Relaxed structures: Immm Ti3B4(001) on R-3m PdCoO2(01-12)

7 cells of Ti3B4(001) on 4 of PdCoO2(01-12), with [2-10] along [20-2-1]; the film is strained by +2.1% and −2.1% in the plane and −0.3% along its normal. The learned potential PET-MAD placed the film on the substrate, for up to three pairs of terminations. DFT then relaxed up to 6 Å on each side of the interface, with the rest of the substrate held and the rest of the film rigid, and the same atoms of each slab alone.

The interface (56 B, 20 Co, 40 O, 20 Pd and 42 Ti atoms), relaxed in r2SCAN+rVV10:
178
Lattice="2.817 6.133 0 -8.4511 6.133 0 0 0 38.4" pbc="T T F"
O -1.408 2.368 7.199
O -7.042 8.501 7.199
O -4.225 8.501 7.199
O -1.408 8.501 7.199
Co -2.816 3.41 7.742
Co 0.001 3.41 7.742
Co -5.633 9.543 7.742
Co -2.816 9.543 7.742
Pd -7.04 6.617 7.77
Pd -4.223 6.617 7.77
Pd -1.406 6.617 7.77
Pd 1.411 6.617 7.77
O -4.224 4.635 8.186
O -1.407 4.635 8.186
O 1.41 4.635 8.186
O -4.224 10.768 8.186
O -2.816 3.045 9.545
O 0.001 3.045 9.545
O -5.633 9.178 9.545
O -2.816 9.178 9.545
Co -4.226 4.186 10.048
Co -1.409 4.186 10.048
Co 1.408 4.186 10.048
Co -4.226 10.319 10.048
Pd 0.001 1.116 10.077
Pd -5.633 7.249 10.077
Pd -2.816 7.249 10.077
Pd 0.001 7.249 10.077
O -5.633 5.323 10.586
O -2.816 5.323 10.586
O 0.001 5.323 10.586
O -5.633 11.457 10.586
O -4.224 3.7 11.881
O -1.407 3.7 11.881
O 1.41 3.7 11.881
O -4.224 9.833 11.881
Pd -1.409 1.773 12.41
Co -5.634 4.839 12.41
Co -2.817 4.839 12.41
Co 0 4.839 12.41
Pd -7.042 7.906 12.41
Pd -4.225 7.906 12.41
Pd -1.408 7.906 12.41
Co -5.634 10.972 12.41
O -7.041 5.983 12.928
O -4.225 5.981 12.937
O -1.405 5.98 12.941
O 1.404 5.982 12.943
O -2.82 4.333 14.225
O 0.004 4.345 14.237
O -5.633 4.359 14.234
O -5.627 10.498 14.234
Pd -2.823 2.394 14.745
Pd 0 2.413 14.727
Pd -2.803 8.54 14.682
Pd -5.633 8.557 14.721
Co -7.036 5.526 14.766
Co -4.219 5.498 14.767
Co -1.419 5.476 14.768
Co 1.418 5.493 14.773
O -2.805 6.644 15.233
O -0.007 0.515 15.255
O -0.012 6.604 15.336
O -5.614 6.655 15.263
O -1.452 4.932 16.594
O -4.226 4.971 16.633
O 1.453 4.986 16.63
O -4.195 11.196 16.593
Pd -4.168 9.248 16.974
Pd -1.429 2.982 17.098
Pd -1.404 9.103 17.118
Co -0.018 6.018 17.159
Co -8.429 6.123 17.237
Co -5.588 6.138 17.183
Co -2.843 6.054 17.214
Pd -7.019 9.217 17.17
O -7.014 7.274 17.632
O 1.314 7.186 17.748
O -4.177 7.355 17.707
O -1.358 7.139 17.827
Ti -4.74 4.213 19.307
Ti 0.108 7.686 19.301
Ti -0.268 3.27 19.393
Ti 2.146 5.036 19.366
Ti -2.274 6.006 19.408
Ti -6.795 6.747 19.429
Ti -4.3 8.451 19.362
B -2.51 3.747 20.173
B -0.069 5.467 20.151
B -6.516 8.969 20.211
B -4.115 10.71 20.204
B -0.477 1.107 20.261
B -4.526 6.321 20.26
B -2.16 8.171 20.252
B -3.726 2.882 21.042
B -1.291 4.601 21.041
B 1.113 6.364 21.046
B 0.727 1.976 21.084
B -5.726 5.446 21.089
B -3.326 7.237 21.09
B -5.316 9.841 21.065
Ti -1.506 2.418 21.921
Ti 0.923 4.169 21.918
Ti -3.505 5.035 21.937
Ti -1.098 6.804 21.916
Ti -5.53 7.657 21.942
Ti -3.116 9.423 21.949
Ti -7.949 5.907 21.951
B -3.713 2.853 22.831
B -1.294 4.607 22.826
B 1.11 6.354 22.833
B -5.325 9.852 22.842
B 0.717 1.977 22.852
B -5.729 5.471 22.852
B -3.311 7.229 22.854
B -2.504 3.728 23.746
B -0.499 1.098 23.756
B -0.093 5.479 23.752
B -4.519 6.35 23.766
B -2.102 8.11 23.758
B -6.529 8.981 23.767
B -4.118 10.73 23.762
Ti -0.293 3.287 24.479
Ti -4.72 4.163 24.479
Ti 2.121 5.04 24.479
Ti -2.306 5.916 24.479
Ti -6.732 6.792 24.479
Ti 0.109 7.668 24.479
Ti -4.318 8.544 24.479
Ti -0.496 1.097 26.273
Ti -2.508 3.726 26.273
Ti -0.093 5.478 26.273
Ti -4.52 6.354 26.273
Ti -2.105 8.106 26.273
Ti -6.532 8.982 26.273
Ti -4.117 10.735 26.273
B -0.294 3.288 26.97
B -4.72 4.164 26.97
B 2.121 5.04 26.97
B -2.306 5.916 26.97
B -6.732 6.792 26.97
B 0.109 7.668 26.97
B -4.318 8.544 26.97
B -1.501 2.412 27.885
B 0.914 4.164 27.885
B -3.513 5.04 27.885
B -7.94 5.917 27.885
B -1.099 6.793 27.885
B -5.525 7.669 27.885
B -3.111 9.421 27.885
Ti 0.713 1.973 28.784
Ti -3.714 2.849 28.784
Ti -1.299 4.601 28.784
Ti -5.726 5.478 28.784
Ti 1.115 6.354 28.784
Ti -3.312 7.23 28.784
Ti -5.324 9.858 28.784
B -1.5 2.412 29.652
B 0.915 4.164 29.652
B -3.512 5.04 29.652
B -7.938 5.916 29.652
B -1.097 6.792 29.652
B -5.524 7.668 29.652
B -3.109 9.421 29.652
B -0.293 3.289 30.58
B -4.719 4.165 30.58
B 2.122 5.041 30.58
B -2.305 5.917 30.58
B -6.732 6.794 30.58
B 0.11 7.67 30.58
B -4.317 8.546 30.58
Ti -0.495 1.099 31.228
Ti -2.507 3.728 31.228
Ti -0.092 5.48 31.228
Ti -4.519 6.356 31.228
Ti -2.104 8.108 31.228
Ti -6.531 8.984 31.228
Ti -4.117 10.737 31.228

The strained slab of Immm Ti3B4(001) alone (56 B and 42 Ti atoms), relaxed in r2SCAN+rVV10:
98
Lattice="2.817 6.133 0 -8.4511 6.133 0 0 0 25.6" pbc="T T F"
Ti -0.284 3.272 6.93
Ti -4.711 4.148 6.93
Ti 2.13 5.024 6.93
Ti -2.297 5.9 6.93
Ti -6.723 6.776 6.93
Ti 0.118 7.652 6.93
Ti -4.309 8.529 6.93
B -0.485 1.081 7.605
B -2.498 3.71 7.605
B -0.083 5.462 7.605
B -4.51 6.338 7.605
B -2.095 8.091 7.605
B -6.522 8.967 7.605
B -4.107 10.719 7.605
B 0.722 1.957 8.51
B -3.705 2.834 8.51
B -1.29 4.586 8.51
B -5.717 5.462 8.51
B 1.124 6.338 8.51
B -3.302 7.214 8.51
B -5.315 9.843 8.51
Ti -1.492 2.396 9.385
Ti 0.923 4.148 9.385
Ti -3.504 5.024 9.385
Ti -7.93 5.9 9.385
Ti -1.089 6.776 9.385
Ti -5.516 7.652 9.385
Ti -3.101 9.405 9.385
B 0.722 1.957 10.281
B -3.705 2.834 10.281
B -1.29 4.586 10.281
B -5.717 5.462 10.281
B 1.124 6.338 10.281
B -3.303 7.214 10.281
B -5.315 9.843 10.281
B -0.485 1.081 11.206
B -2.498 3.71 11.206
B -0.083 5.462 11.206
B -4.51 6.338 11.206
B -2.095 8.09 11.206
B -6.522 8.967 11.206
B -4.107 10.719 11.206
Ti -0.284 3.272 11.903
Ti -4.711 4.148 11.903
Ti 2.13 5.024 11.903
Ti -2.296 5.9 11.903
Ti -6.723 6.776 11.903
Ti 0.118 7.652 11.903
Ti -4.309 8.529 11.903
Ti -0.486 1.081 13.698
Ti -2.499 3.71 13.698
Ti -0.084 5.462 13.698
Ti -4.511 6.338 13.698
Ti -2.096 8.091 13.698
Ti -6.523 8.967 13.698
Ti -4.108 10.719 13.698
B -0.284 3.272 14.394
B -4.711 4.148 14.394
B 2.13 5.024 14.394
B -2.296 5.9 14.394
B -6.723 6.777 14.394
B 0.118 7.653 14.394
B -4.309 8.529 14.394
B -1.492 2.396 15.31
B 0.923 4.149 15.31
B -3.504 5.025 15.31
B -7.931 5.901 15.31
B -1.089 6.777 15.31
B -5.516 7.653 15.31
B -3.101 9.405 15.31
Ti 0.722 1.957 16.209
Ti -3.705 2.833 16.209
Ti -1.29 4.586 16.209
Ti -5.717 5.462 16.209
Ti 1.124 6.338 16.209
Ti -3.302 7.214 16.209
Ti -5.315 9.843 16.209
B -1.49 2.396 17.076
B 0.924 4.148 17.076
B -3.502 5.024 17.076
B -7.929 5.9 17.076
B -1.088 6.777 17.076
B -5.515 7.653 17.076
B -3.1 9.405 17.076
B -0.283 3.273 18.004
B -4.71 4.149 18.004
B 2.131 5.026 18.004
B -2.296 5.902 18.004
B -6.722 6.778 18.004
B 0.119 7.654 18.004
B -4.308 8.53 18.004
Ti -0.486 1.083 18.652
Ti -2.498 3.712 18.652
Ti -0.083 5.464 18.652
Ti -4.51 6.34 18.652
Ti -2.095 8.092 18.652
Ti -6.522 8.969 18.652
Ti -4.107 10.721 18.652
